Relaxed surfaces of Li3BO (P-3m1)

Miller indices refer to the conventional cell with roughly a = 3.1 Å, c = 21.0 Å. A slab's termination, or an adsorbate's site, needn't be the most stable one. Unless it was free, the lattice is the bulk crystal's, which may come from another functional.

A (0001) slab (4 B, 12 Li and 4 O atoms), relaxed in r2SCAN:
20
Lattice="3.1494 0 0 -1.5747 2.7275 0 0 0 31.5762" pbc="T T F"
Li 0 0 7.107
B 1.575 0.909 8.416
B 0 1.818 8.418
Li 0 0 9.665
Li 0 1.818 11.127
O 0 0 11.772
Li 1.575 0.909 12.441
Li 0 0 13.779
O 1.575 0.909 14.45
Li 0 1.818 15.121
Li 1.575 0.909 16.455
O 0 1.818 17.127
Li 0 0 17.798
Li 0 1.818 19.136
O 0 0 19.805
Li 1.575 0.909 20.449
Li 0 0 21.912
B 1.575 0.909 23.159
B 0 1.818 23.16
Li 0 0 24.469
